Relaxed point defects in La2HfTe4Se (Pnma)

Each is one defect in a periodic cell, named by the atoms that it adds and removes. Nearby atoms may have rearranged, and its site needn't be the most stable one. Unless it was free, the lattice is the bulk crystal's, which may come from another functional.

One Se vacancy (Hf8La16Se7Te32, charge +2), loosely relaxed in r2SCAN+rVV10:
63
Lattice="0 9.0623 -8.2117 0 9.0623 8.2117 12.6126 0 0" pbc="T T T"
La 2.267 9.089 -7.765
Te 5.447 9.379 -6.735
Te 11.609 9.4 -5.522
Se 2.624 6.791 -5.438
Te 2.369 11.329 -5.2
Hf 0.048 6.841 -4.736
Te 6.245 6.657 -4.621
La 8.442 9.055 -4.591
La 4.048 8.88 -3.758
La 4.055 13.777 -3.756
La 4.077 4.466 -3.623
Te 6.113 11.327 -3.445
Hf 12.536 11.328 -3.447
Te 10.281 6.801 -2.957
Se 9.959 11.33 -2.751
Te 0.941 4.856 -2.627
Te 0.963 8.757 -2.6
Te 0.971 13.897 -2.601
Te 7.225 4.855 -1.498
Te 7.307 8.715 -1.482
Te 7.301 13.942 -1.483
Se 3.701 2.266 -1.326
Te 3.957 6.774 -1.172
Te 3.959 15.884 -1.171
Hf 6.269 2.266 -0.7
La 10.345 4.492 -0.455
La 10.453 9.045 -0.518
Te 0.193 11.329 -0.471
Hf 6.572 11.327 -0.52
La 10.45 13.611 -0.516
Te 0.063 2.266 -0.414
La 2.267 4.506 0.446
Te 12.507 6.685 0.461
Te 12.507 15.969 0.46
Hf 6.379 6.823 0.617
La 2.067 8.923 0.604
La 2.068 13.734 0.603
Hf 6.377 15.833 0.62
Te 8.609 2.265 1.176
Te 5.207 9.458 1.249
Te 8.806 11.326 1.192
Te 5.205 13.198 1.249
Se 8.937 6.823 1.312
Se 8.936 15.836 1.31
Te 5.446 4.214 1.474
Te 11.774 9.349 2.619
Te 11.778 13.303 2.618
Te 11.613 4.191 2.688
Se 2.626 6.801 2.775
Te 2.325 11.33 2.968
Hf 0.05 6.749 3.477
La 8.443 4.539 3.62
Te 6.244 6.939 3.589
La 8.644 9.052 3.664
La 8.647 13.604 3.658
Te 6.408 11.328 4.445
La 4.076 9.129 4.59
Hf 12.585 11.327 4.785
Te 10.282 6.793 5.256
Se 10.006 11.329 5.405
Te 0.94 8.737 5.584
Te 7.225 8.738 6.72
La 10.346 9.103 7.757

One Se vacancy (Hf8La16Se7Te32, charge +1, atomic moments summing to 0.4 μB), loosely relaxed in r2SCAN+rVV10:
63
Lattice="0 9.0623 -8.2117 0 9.0623 8.2117 12.6126 0 0" pbc="T T T"
La 2.265 9.082 -7.761
Te 5.431 9.385 -6.734
Te 11.627 9.402 -5.536
Se 2.632 6.811 -5.433
Te 2.359 11.329 -5.213
Hf 0.057 6.835 -4.75
Te 6.239 6.706 -4.596
La 8.459 9.062 -4.591
La 4.053 8.947 -3.699
La 4.057 13.71 -3.699
La 4.085 4.477 -3.634
Te 6.2 11.327 -3.522
Hf 12.55 11.329 -3.444
Te 10.277 6.802 -2.96
Se 9.973 11.33 -2.757
Te 0.946 4.854 -2.634
Te 0.946 8.743 -2.609
Te 0.953 13.912 -2.61
Te 7.223 4.856 -1.489
Te 7.276 8.719 -1.477
Te 7.276 13.937 -1.475
Se 3.695 2.265 -1.33
Te 3.961 6.773 -1.168
Te 3.96 15.885 -1.166
Hf 6.263 2.266 -0.69
Hf 6.446 11.328 -0.569
La 10.352 4.504 -0.461
La 10.438 9.063 -0.513
Te 0.178 11.329 -0.466
La 10.437 13.592 -0.512
Te 0.061 2.265 -0.422
La 2.267 4.511 0.45
Te 12.524 6.71 0.447
Te 12.523 15.943 0.448
Hf 6.368 6.821 0.636
La 2.127 8.946 0.572
La 2.13 13.71 0.571
Hf 6.367 15.836 0.637
Te 8.62 2.268 1.163
Te 8.724 11.328 1.164
Se 8.933 6.81 1.31
Te 5.251 9.438 1.325
Te 5.253 13.218 1.329
Se 8.932 15.846 1.31
Te 5.43 4.209 1.478
Te 11.766 9.359 2.612
Te 11.768 13.293 2.613
Te 11.629 4.192 2.674
Se 2.634 6.782 2.777
Te 2.323 11.328 2.966
Hf 0.059 6.757 3.461
La 8.46 4.535 3.625
Te 6.24 6.89 3.614
La 8.622 9.048 3.645
La 8.621 13.607 3.645
Te 6.41 11.327 4.472
La 4.084 9.116 4.578
Hf 12.578 11.327 4.78
Te 10.281 6.793 5.251
Se 10 11.327 5.403
Te 0.944 8.736 5.576
Te 7.225 8.739 6.725
La 10.349 9.09 7.754

One Te vacancy (Hf8La16Se8Te31, charge +2), relaxed in r2SCAN+rVV10:
63
Lattice="0 9.0623 -8.2117 0 9.0623 8.2117 12.6126 0 0" pbc="T T T"
La 2.212 9.063 -7.666
Te 5.569 9.443 -6.57
Te 11.731 9.367 -5.616
Se 2.645 6.795 -5.4
Te 2.424 11.326 -5.203
Hf 0.072 6.777 -4.765
La 8.585 8.97 -4.733
Te 6.257 6.745 -4.552
La 4.048 8.964 -3.578
La 4.048 13.694 -3.575
La 4.1 4.49 -3.545
Hf 12.532 11.326 -3.489
Te 10.252 6.799 -3.004
Se 9.925 11.326 -2.907
Te 0.924 4.85 -2.62
Te 0.92 8.739 -2.64
Te 0.92 13.914 -2.639
Te 7.086 8.988 -1.719
Te 7.092 13.664 -1.719
Te 7.193 4.881 -1.455
Se 3.794 11.326 -1.518
Se 3.713 2.264 -1.202
Te 3.942 6.766 -1.08
Te 3.944 15.895 -1.078
Hf 6.288 2.266 -0.613
La 10.359 9.098 -0.56
La 10.362 13.554 -0.558
Te 0.08 2.265 -0.453
La 10.414 4.522 -0.546
Te 0.064 11.326 -0.495
Hf 6.155 11.326 -0.436
Te 12.528 6.807 0.433
Te 12.531 15.843 0.434
La 2.214 4.528 0.543
La 2.178 9.044 0.525
La 2.184 13.608 0.522
Hf 6.339 6.804 0.669
Hf 6.34 15.853 0.669
Te 8.716 2.261 1.141
Se 8.916 6.899 1.211
Te 8.677 11.327 1.154
Se 8.916 15.754 1.211
Te 5.32 9.374 1.519
Te 5.325 13.283 1.518
Te 5.569 4.151 1.642
Te 11.735 4.224 2.596
Te 11.725 9.394 2.604
Te 11.723 13.258 2.611
Se 2.644 6.794 2.81
Te 2.366 11.329 2.993
Hf 0.072 6.813 3.447
La 8.586 4.618 3.477
La 8.569 9.084 3.612
La 8.566 13.569 3.612
Te 6.26 6.849 3.658
Te 6.403 11.326 4.578
La 4.097 9.103 4.665
Hf 12.57 11.325 4.758
Te 10.253 6.789 5.208
Se 9.99 11.327 5.405
Te 0.919 8.738 5.595
Te 7.192 8.713 6.757
La 10.415 9.065 7.664

One Te vacancy (Hf8La16Se8Te31, charge +1, atomic moments summing to 0.4 μB), relaxed in r2SCAN+rVV10:
63
Lattice="0 9.0623 -8.2117 0 9.0623 8.2117 12.6126 0 0" pbc="T T T"
La 2.226 9.056 -7.669
Te 5.553 9.433 -6.585
Te 11.724 9.371 -5.607
Se 2.644 6.802 -5.401
Te 2.418 11.327 -5.212
Hf 0.074 6.781 -4.768
La 8.562 8.994 -4.72
Te 6.26 6.741 -4.553
La 4.1 4.492 -3.562
La 4.076 8.993 -3.576
La 4.077 13.663 -3.573
Hf 12.535 11.327 -3.477
Te 10.256 6.797 -2.99
Se 9.937 11.326 -2.888
Te 0.933 4.85 -2.621
Te 0.935 8.741 -2.646
Te 0.936 13.912 -2.644
Te 7.094 8.972 -1.705
Te 7.096 13.68 -1.706
Te 7.205 4.877 -1.454
Se 3.754 11.326 -1.491
Se 3.715 2.265 -1.212
Te 3.949 6.765 -1.098
Te 3.95 15.889 -1.096
Hf 6.288 2.266 -0.619
La 10.335 9.097 -0.567
La 10.334 13.554 -0.566
La 10.4 4.523 -0.524
Te 0.051 11.327 -0.485
Hf 6.133 11.326 -0.464
Te 0.083 2.265 -0.448
Te 12.531 6.808 0.434
Te 12.531 15.842 0.435
La 2.227 4.535 0.544
La 2.195 9.047 0.508
La 2.193 13.604 0.507
Hf 6.346 6.8 0.662
Hf 6.347 15.855 0.661
Te 8.706 2.264 1.143
Se 8.918 6.909 1.23
Te 8.653 11.326 1.158
Se 8.918 15.745 1.229
Te 5.321 9.37 1.505
Te 5.318 13.287 1.5
Te 5.555 4.158 1.63
Te 11.722 4.222 2.608
Te 11.724 9.394 2.607
Te 11.724 13.259 2.613
Se 2.644 6.788 2.811
Te 2.365 11.326 2.984
Hf 0.074 6.811 3.444
La 8.561 4.596 3.491
La 8.577 9.076 3.612
La 8.575 13.579 3.612
Te 6.264 6.853 3.659
Te 6.403 11.328 4.566
La 4.101 9.101 4.653
Hf 12.571 11.326 4.763
Te 10.256 6.79 5.221
Se 9.997 11.328 5.408
Te 0.934 8.741 5.59
Te 7.204 8.718 6.758
La 10.401 9.066 7.685

One La vacancy (Hf8La15Se8Te32, charge -3), relaxed in r2SCAN+rVV10:
63
Lattice="0 9.0623 -8.2117 0 9.0623 8.2117 12.6126 0 0" pbc="T T T"
Te 5.488 9.381 -6.739
Te 11.571 9.386 -5.541
Se 2.646 6.619 -5.327
Te 2.325 11.348 -5.25
Hf 0.087 6.805 -4.8
La 8.441 9.06 -4.678
Te 6.199 6.769 -4.549
La 3.986 9.047 -3.765
Te 6.326 11.326 -3.655
La 4.055 4.487 -3.587
La 4.033 13.591 -3.581
Hf 12.549 11.34 -3.478
Te 10.254 6.802 -2.998
Se 9.972 11.361 -2.784
Te 0.915 8.747 -2.658
Te 0.845 4.837 -2.615
Te 0.872 13.941 -2.618
Te 7.268 4.86 -1.474
Te 7.258 8.737 -1.477
Te 7.268 13.911 -1.474
Se 3.72 2.377 -1.329
Se 3.678 11.305 -1.303
Te 3.966 6.805 -1.152
Te 3.939 15.857 -1.132
Hf 6.253 2.267 -0.677
Hf 6.248 11.328 -0.674
La 10.473 4.495 -0.543
La 10.392 9.082 -0.518
Te 0.097 11.324 -0.459
La 10.446 13.625 -0.466
Te 0.122 2.229 -0.425
Te 12.585 6.812 0.439
La 2.248 4.465 0.474
La 2.275 9.058 0.478
La 2.249 13.682 0.494
Te 0.001 15.91 0.462
Hf 6.35 15.862 0.643
Hf 6.386 6.797 0.655
Te 8.69 2.298 1.109
Te 8.665 11.33 1.128
Se 8.948 6.799 1.31
Se 8.929 15.825 1.31
Te 5.422 4.207 1.48
Te 5.409 9.387 1.478
Te 5.413 13.249 1.467
Te 11.669 4.236 2.629
Te 11.641 9.398 2.602
Te 11.684 13.264 2.64
Se 2.63 6.815 2.808
Te 2.332 11.306 2.974
Hf 0.054 6.842 3.428
La 8.513 4.532 3.608
La 8.521 9.046 3.608
La 8.525 13.607 3.598
Te 6.215 6.805 3.666
Te 6.374 11.307 4.535
La 4.015 9.071 4.711
Hf 12.529 11.297 4.785
Te 10.253 6.8 5.225
Se 9.964 11.309 5.4
Te 0.861 8.709 5.58
Te 7.261 8.736 6.738
La 10.507 9.074 7.734

One La vacancy (Hf8La15Se8Te32, charge -2, atomic moments summing to 0.6 μB), relaxed in r2SCAN+rVV10:
63
Lattice="0 9.0623 -8.2117 0 9.0623 8.2117 12.6126 0 0" pbc="T T T"
Te 5.491 9.377 -6.744
Te 11.577 9.379 -5.546
Se 2.639 6.608 -5.319
Te 2.336 11.355 -5.234
Hf 0.084 6.818 -4.796
La 8.43 9.062 -4.681
Te 6.194 6.774 -4.556
La 3.985 9.045 -3.758
Te 6.32 11.319 -3.653
La 4.07 4.49 -3.576
La 4.049 13.596 -3.571
Hf 12.551 11.328 -3.476
Te 10.248 6.802 -3.008
Se 9.97 11.355 -2.798
Te 0.843 4.846 -2.599
Te 0.907 8.742 -2.644
Te 0.862 13.931 -2.624
Te 7.265 4.865 -1.475
Te 7.263 8.738 -1.477
Te 7.244 13.911 -1.482
Se 3.714 2.378 -1.324
Se 3.673 11.305 -1.293
Te 3.961 6.808 -1.142
Te 3.923 15.855 -1.113
Hf 6.245 2.274 -0.672
Hf 6.245 11.321 -0.67
La 10.464 4.501 -0.552
La 10.395 9.077 -0.529
La 10.43 13.621 -0.502
Te 0.111 2.213 -0.378
Te 0.093 11.332 -0.436
Te 12.588 6.803 0.438
Te 0.015 15.919 0.381
La 2.263 4.464 0.489
La 2.275 9.059 0.494
La 2.26 13.665 0.513
Hf 6.394 6.801 0.648
Hf 6.355 15.858 0.638
Te 8.693 2.296 1.097
Te 8.68 11.33 1.121
Se 8.957 6.801 1.305
Se 8.938 15.825 1.298
Te 5.435 4.212 1.483
Te 5.417 9.386 1.481
Te 5.419 13.245 1.466
Te 11.672 4.212 2.628
Te 11.682 9.398 2.62
Te 11.692 13.301 2.623
Se 2.622 6.83 2.842
Te 2.35 11.287 3.007
Hf 0.039 6.814 3.429
La 8.497 4.522 3.594
La 8.514 9.05 3.588
La 8.511 13.613 3.589
Te 6.222 6.804 3.66
Te 6.386 11.312 4.541
La 4.066 9.064 4.729
Hf 12.538 11.328 4.79
Te 10.223 6.801 5.207
Se 9.968 11.315 5.377
Te 0.85 8.731 5.565
Te 7.235 8.739 6.733
La 10.47 9.075 7.726

One Hf vacancy (Hf7La16Se8Te32, charge -4), loosely relaxed in r2SCAN+rVV10:
63
Lattice="0 9.0623 -8.2117 0 9.0623 8.2117 12.6126 0 0" pbc="T T T"
La 2.241 9.069 -7.724
Te 5.404 9.378 -6.764
Te 11.58 9.37 -5.59
Se 2.641 6.777 -5.449
Te 2.32 11.328 -5.396
Hf 0.069 6.882 -4.727
Te 6.231 6.818 -4.541
La 8.575 9.113 -4.529
La 3.937 9.094 -3.68
Te 6.282 11.328 -3.69
La 3.937 13.559 -3.679
La 4.069 4.52 -3.644
Te 10.275 6.797 -2.931
Te 0.939 8.78 -2.664
Se 9.833 11.329 -2.693
Te 0.938 13.881 -2.662
Te 0.966 4.835 -2.635
Te 7.25 4.859 -1.468
Te 7.266 8.721 -1.441
Te 7.272 13.933 -1.437
Se 3.691 2.264 -1.348
Se 3.701 11.326 -1.33
Te 4.009 6.775 -1.16
Te 4.008 15.879 -1.163
Hf 6.249 2.266 -0.676
Hf 6.299 11.328 -0.703
La 10.472 9.18 -0.577
La 10.48 13.472 -0.575
Te 0.042 2.265 -0.437
La 10.39 4.569 -0.418
Te 0.127 11.324 -0.247
Te 12.587 6.814 0.446
La 2.24 9.054 0.387
La 2.239 13.6 0.385
Te 12.586 15.839 0.449
La 2.242 4.523 0.488
Hf 6.394 6.803 0.669
Hf 6.393 15.851 0.668
Te 8.635 2.267 1.136
Te 8.662 11.328 1.178
Se 8.94 6.853 1.321
Se 8.938 15.806 1.325
Te 5.405 4.214 1.451
Te 5.393 9.395 1.455
Te 5.391 13.259 1.454
Te 11.579 4.222 2.621
Te 11.643 9.327 2.704
Te 11.642 13.328 2.708
Se 2.64 6.814 2.764
Te 2.342 11.327 2.964
Hf 0.068 6.712 3.483
La 8.545 9.03 3.609
La 8.543 13.625 3.611
La 8.577 4.477 3.688
Te 6.233 6.773 3.673
Te 6.384 11.329 4.543
La 4.072 9.073 4.566
Hf 12.527 11.327 4.785
Te 10.275 6.796 5.283
Se 9.969 11.328 5.448
Te 0.971 8.757 5.573
Te 7.248 8.736 6.739
La 10.386 9.023 7.796

One Hf vacancy (Hf7La16Se8Te32, charge -3, atomic moments summing to 0.6 μB), relaxed in r2SCAN+rVV10:
63
Lattice="0 9.0623 -8.2117 0 9.0623 8.2117 12.6126 0 0" pbc="T T T"
La 2.239 9.078 -7.72
Te 5.405 9.379 -6.764
Te 11.583 9.375 -5.584
Se 2.637 6.794 -5.419
Te 2.323 11.326 -5.378
Hf 0.062 6.896 -4.73
Te 6.233 6.82 -4.546
La 8.57 9.114 -4.538
La 3.953 9.105 -3.674
Te 6.289 11.327 -3.684
La 3.95 13.548 -3.673
La 4.075 4.526 -3.63
Te 10.269 6.776 -2.962
Se 9.849 11.33 -2.692
Te 0.95 4.858 -2.63
Te 0.93 8.832 -2.617
Te 0.927 13.828 -2.616
Te 7.249 4.854 -1.476
Te 7.246 8.713 -1.456
Te 7.252 13.939 -1.453
Se 3.684 2.263 -1.348
Se 3.692 11.326 -1.31
Te 4.003 6.775 -1.157
Te 4.004 15.879 -1.158
Hf 6.246 2.266 -0.677
Hf 6.296 11.327 -0.7
La 10.424 9.143 -0.603
La 10.429 13.514 -0.601
Te 0.045 2.265 -0.444
La 10.392 4.566 -0.421
Te 0.103 11.325 -0.223
La 2.27 9.024 0.415
La 2.267 13.63 0.414
La 2.239 4.513 0.494
Te 12.583 6.82 0.455
Te 12.582 15.837 0.457
Hf 6.397 6.796 0.664
Hf 6.397 15.856 0.663
Te 8.636 2.265 1.126
Te 8.677 11.33 1.159
Se 8.945 6.852 1.313
Se 8.944 15.808 1.317
Te 5.404 4.211 1.45
Te 5.418 9.392 1.462
Te 5.415 13.26 1.461
Te 11.585 4.216 2.623
Te 11.691 9.358 2.671
Te 11.694 13.3 2.673
Se 2.636 6.796 2.793
Te 2.35 11.328 2.977
Hf 0.06 6.699 3.478
La 8.532 9.036 3.592
La 8.534 13.618 3.595
La 8.572 4.477 3.673
Te 6.233 6.769 3.667
Te 6.38 11.328 4.539
La 4.076 9.066 4.582
Hf 12.532 11.328 4.787
Te 10.269 6.817 5.251
Se 9.971 11.328 5.419
Te 0.947 8.735 5.578
Te 7.246 8.739 6.733
La 10.391 9.028 7.791

One interstitial Se atom (Hf8La16Se9Te32, charge -2), loosely relaxed in r2SCAN+rVV10:
65
Lattice="0 9.0623 -8.2117 0 9.0623 8.2117 12.6126 0 0" pbc="T T T"
La 2.115 9.088 -7.694
Se 8.532 8.396 -6.918
Te 5.183 9.411 -6.835
Te 11.81 9.462 -5.577
Se 2.642 6.819 -5.457
Te 2.4 11.398 -5.218
Hf 0.095 6.82 -4.771
Te 6.361 6.846 -4.598
La 8.693 9.241 -4.325
La 4.153 4.595 -3.667
La 4.155 9.062 -3.688
Te 6.389 11.332 -3.693
La 4.134 13.605 -3.533
Hf 0.043 11.322 -3.437
Te 10.32 6.803 -2.959
Se 10.075 11.403 -2.783
Te 1.014 4.915 -2.655
Te 1.016 8.728 -2.655
Te 0.932 13.937 -2.596
Te 7.059 13.913 -1.576
Te 7.183 4.897 -1.467
Se 3.635 2.395 -1.353
Te 7.202 8.746 -1.432
Se 3.668 11.262 -1.328
Te 3.989 6.833 -1.144
Te 3.922 15.875 -1.102
Hf 6.163 2.303 -0.659
Hf 6.207 11.348 -0.652
La 10.472 13.429 -0.589
La 10.365 4.61 -0.455
Te 0.095 2.403 -0.445
La 10.378 9.056 -0.422
Te 0.14 11.241 -0.437
La 2.265 4.598 0.504
Te 12.572 6.837 0.466
La 2.298 9.05 0.508
La 2.157 13.636 0.525
Te 12.382 15.896 0.476
Hf 6.494 15.888 0.618
Hf 6.356 6.81 0.675
Te 8.625 2.556 1.138
Te 8.647 11.177 1.143
Se 8.769 14.618 1.223
Se 8.939 6.837 1.323
Te 5.264 13.298 1.412
Te 5.35 4.236 1.491
Te 5.397 9.402 1.51
Te 11.818 13.245 2.635
Te 11.722 4.241 2.655
Te 11.691 9.409 2.666
Se 2.63 6.823 2.848
Te 2.4 11.319 2.989
Hf 0.057 6.828 3.48
La 8.553 4.583 3.598
Te 6.233 6.8 3.638
La 8.506 9.062 3.585
La 8.612 13.483 3.735
Te 6.364 11.374 4.537
La 4.124 9.082 4.667
Hf 0.017 11.388 4.772
Te 10.241 6.834 5.277
Se 10.04 11.346 5.404
Te 0.924 8.778 5.61
Te 7.035 8.791 6.603
La 10.408 9.283 7.636

One interstitial Se atom (Hf8La16Se9Te32, charge -1, atomic moments summing to 0.6 μB), relaxed in r2SCAN+rVV10:
65
Lattice="0 9.0623 -8.2117 0 9.0623 8.2117 12.6126 0 0" pbc="T T T"
La 2.142 9.096 -7.698
Se 8.638 8.238 -6.948
Te 5.211 9.412 -6.826
Te 11.792 9.457 -5.578
Se 2.64 6.828 -5.459
Te 2.391 11.4 -5.222
Hf 0.094 6.828 -4.767
Te 6.351 6.844 -4.588
La 8.663 9.216 -4.313
La 4.13 4.595 -3.672
La 4.126 9.066 -3.682
Te 6.379 11.321 -3.679
La 4.122 13.611 -3.538
Hf 0.029 11.316 -3.445
Te 10.328 6.814 -2.93
Se 10.056 11.388 -2.784
Te 1.005 4.922 -2.651
Te 0.999 8.73 -2.646
Te 0.902 13.935 -2.596
Te 7.049 13.925 -1.59
Te 7.213 4.893 -1.437
Te 7.227 8.753 -1.413
Se 3.651 2.389 -1.347
Se 3.667 11.265 -1.33
Te 3.998 6.832 -1.145
Te 3.903 15.887 -1.108
Hf 6.184 2.293 -0.662
Hf 6.206 11.36 -0.653
La 10.517 13.459 -0.637
Te 0.114 2.409 -0.443
La 10.366 4.584 -0.428
La 10.384 9.071 -0.402
Te 0.134 11.247 -0.437
La 2.289 4.602 0.502
Te 12.574 6.828 0.465
La 2.301 9.053 0.508
La 2.162 13.627 0.524
Te 12.411 15.897 0.475
Hf 6.424 15.896 0.61
Hf 6.36 6.819 0.681
Te 8.633 2.396 1.139
Te 8.649 11.279 1.145
Se 8.74 14.681 1.222
Se 8.941 6.825 1.333
Te 5.258 13.306 1.412
Te 5.395 4.225 1.503
Te 5.417 9.42 1.515
Te 11.8 13.264 2.625
Te 11.685 4.235 2.66
Te 11.681 9.413 2.665
Se 2.619 6.825 2.849
Te 2.394 11.317 2.989
Hf 0.041 6.824 3.47
La 8.511 4.575 3.584
Te 6.222 6.814 3.637
La 8.493 9.073 3.575
La 8.616 13.515 3.799
Te 6.37 11.388 4.534
La 4.118 9.09 4.665
Hf 0.018 11.404 4.761
Te 10.221 6.831 5.259
Se 10.04 11.363 5.409
Te 0.894 8.784 5.609
Te 7.047 8.786 6.601
La 10.499 9.262 7.557

One interstitial Te atom (Hf8La16Se8Te33, charge -2), loosely relaxed in r2SCAN+rVV10:
65
Lattice="0 9.0623 -8.2117 0 9.0623 8.2117 12.6126 0 0" pbc="T T T"
La 2.197 9.055 -7.72
Te 5.395 9.372 -6.822
Te 11.923 9.524 -5.931
Se 2.598 6.68 -5.52
Te 2.464 11.407 -5.337
Te 6.293 6.715 -4.66
Hf 12.588 6.971 -4.658
La 8.665 8.952 -4.685
Te 6.544 11.394 -3.751
La 4.043 4.533 -3.713
La 4.48 9.09 -3.708
Hf 0.012 11.344 -3.592
La 4.125 13.584 -3.649
Te 10.084 6.205 -3.117
Se 10.033 11.928 -2.974
Te 1.594 8.855 -2.861
Te 11.182 8.992 -2.914
Te 0.971 4.906 -2.694
Te 0.978 13.945 -2.687
Te 7.22 8.714 -1.574
Te 7.171 4.805 -1.54
Te 7.215 13.961 -1.531
Se 3.664 2.259 -1.357
Se 3.748 11.397 -1.408
Te 4.012 6.755 -1.214
Te 3.939 15.858 -1.179
Hf 6.275 11.349 -0.759
Hf 6.225 2.236 -0.712
Te 0.106 2.322 -0.597
Te 0.019 11.235 -0.568
La 10.436 13.603 -0.594
La 10.352 4.448 -0.546
La 10.175 8.926 -0.129
Te 12.565 6.866 0.281
La 2.283 9.092 0.31
La 2.215 4.582 0.447
Te 12.524 15.869 0.436
La 2.149 13.592 0.459
Hf 6.325 6.774 0.589
Hf 6.372 15.84 0.586
Te 8.666 2.214 1.09
Te 8.629 11.347 1.06
Se 8.947 15.878 1.204
Se 8.891 6.674 1.284
Te 5.398 4.193 1.43
Te 5.411 9.396 1.377
Te 5.385 13.241 1.386
Te 11.824 4.268 2.491
Te 11.686 9.411 2.637
Te 11.728 13.303 2.563
Se 2.655 6.855 2.706
Te 2.348 11.287 2.896
Hf 0.107 6.83 3.36
La 8.401 13.427 3.412
La 8.557 4.629 3.505
Te 6.202 6.83 3.6
La 8.509 9.054 3.63
Te 6.305 11.265 4.5
La 4.022 9.048 4.551
Hf 12.562 11.392 4.682
Te 10.298 6.842 5.151
Se 9.976 11.248 5.343
Te 0.912 8.76 5.535
Te 7.242 8.72 6.682
La 10.456 9.085 7.578

One interstitial La atom (Hf8La17Se8Te32, charge +3), loosely relaxed in r2SCAN+rVV10:
65
Lattice="0 9.0623 -8.2117 0 9.0623 8.2117 12.6126 0 0" pbc="T T T"
La 2.347 8.993 -7.781
Te 5.475 9.367 -6.746
Te 11.113 8.582 -5.804
Se 2.657 6.759 -5.449
La 11.952 11.334 -5.4
Te 2.478 11.324 -5.306
Hf 0.11 6.562 -4.822
La 8.245 8.964 -4.667
Te 6.143 6.668 -4.625
La 4.125 8.981 -3.651
Te 6.32 11.324 -3.674
La 4.123 13.668 -3.652
La 4.052 4.468 -3.605
Te 10.196 6.789 -3.003
Te 0.867 8.637 -2.818
Se 10.55 11.326 -2.794
Te 0.86 14.008 -2.826
Te 0.885 4.798 -2.596
Hf 0.924 11.323 -2.45
Te 7.106 8.739 -1.59
Te 7.102 13.913 -1.593
Te 7.196 4.86 -1.508
Se 3.479 11.326 -1.444
Se 3.707 2.263 -1.26
Te 3.933 6.809 -1.207
Te 3.934 15.841 -1.209
Hf 6.284 2.262 -0.67
La 10.353 4.6 -0.66
Hf 6.238 11.326 -0.706
La 10.384 9.08 -0.614
La 10.379 13.572 -0.61
Te 0.091 2.263 -0.282
Te 0.083 11.327 0.103
Te 0.069 6.918 0.294
Te 0.068 15.731 0.295
La 2.35 4.594 0.43
La 2.333 9.059 0.532
La 2.336 13.592 0.532
Hf 6.321 6.846 0.58
Hf 6.322 15.807 0.579
Te 8.637 11.324 0.991
Te 8.784 2.261 1.186
Se 8.816 7.068 1.176
Se 8.818 15.592 1.18
Te 5.369 9.452 1.408
Te 5.371 13.201 1.408
Te 5.477 4.221 1.465
Te 11.102 5.018 2.402
Te 11.548 9.442 2.672
Te 11.55 13.207 2.674
Se 2.658 6.829 2.763
Te 2.312 11.322 3.034
Hf 0.111 7.024 3.388
La 8.241 4.624 3.546
Te 6.142 6.922 3.589
La 8.46 9.084 3.554
La 8.461 13.565 3.552
Te 6.346 11.324 4.531
La 4.05 9.12 4.609
Hf 12.481 11.323 4.782
Te 10.193 6.799 5.211
Se 9.943 11.325 5.452
Te 0.882 8.786 5.616
Te 7.197 8.728 6.704
La 10.356 8.984 7.557

One interstitial La atom (Hf8La17Se8Te32, charge +4, atomic moments summing to 0.6 μB), loosely relaxed in r2SCAN+rVV10:
65
Lattice="0 9.0623 -8.2117 0 9.0623 8.2117 12.6126 0 0" pbc="T T T"
La 2.286 9.005 -7.69
Te 5.456 9.373 -6.749
Te 11.234 8.744 -5.791
Se 2.635 6.744 -5.429
Te 2.497 11.301 -5.232
La 11.882 11.498 -4.995
Hf 0.063 6.541 -4.867
La 8.282 9.046 -4.686
Te 6.193 6.66 -4.637
La 4.2 8.897 -3.654
Te 6.258 11.345 -3.681
La 4.186 13.731 -3.652
La 4.096 4.458 -3.592
Te 10.173 6.756 -3.117
Se 9.846 11.393 -2.921
Te 0.81 8.66 -2.807
Te 0.907 4.741 -2.677
Te 0.877 13.902 -2.722
Hf 1.545 11.272 -2.471
Te 7.057 8.708 -1.6
Te 7.086 13.946 -1.585
Te 7.148 4.862 -1.534
Se 3.674 2.262 -1.263
Se 3.704 11.281 -1.274
Te 3.872 6.797 -1.166
Te 3.881 15.842 -1.157
Hf 6.252 2.27 -0.666
La 10.315 4.573 -0.721
La 10.25 9.089 -0.743
Hf 6.364 11.333 -0.676
La 10.304 13.556 -0.636
Te -0.001 11.257 -0.182
Te 0 2.295 -0.116
Te 12.581 6.908 -0.101
Te 12.607 15.714 0.306
La 2.255 4.561 0.44
Hf 6.302 6.827 0.582
La 2.221 9.019 0.635
La 2.253 13.567 0.582
Hf 6.325 15.816 0.587
Te 8.679 11.296 1.037
Te 8.758 2.306 1.147
Se 8.832 7.018 1.142
Se 8.852 15.65 1.176
Te 5.353 9.433 1.417
Te 5.368 13.206 1.413
Te 5.416 4.22 1.459
Te 11.39 5.209 2.245
Te 11.669 9.363 2.577
Te 11.632 13.144 2.572
Se 2.587 6.823 2.785
Te 2.335 11.295 3.012
La 8.336 4.582 3.53
La 8.51 9.067 3.539
La 8.486 13.555 3.506
Te 6.198 6.91 3.578
Hf 0.155 7.113 3.723
Te 6.382 11.311 4.525
La 4.111 9.113 4.641
Hf 12.494 11.304 4.724
Te 10.178 6.794 5.234
Se 9.967 11.288 5.389
Te 0.95 8.852 5.768
Te 7.169 8.733 6.703
La 10.333 9.009 7.592
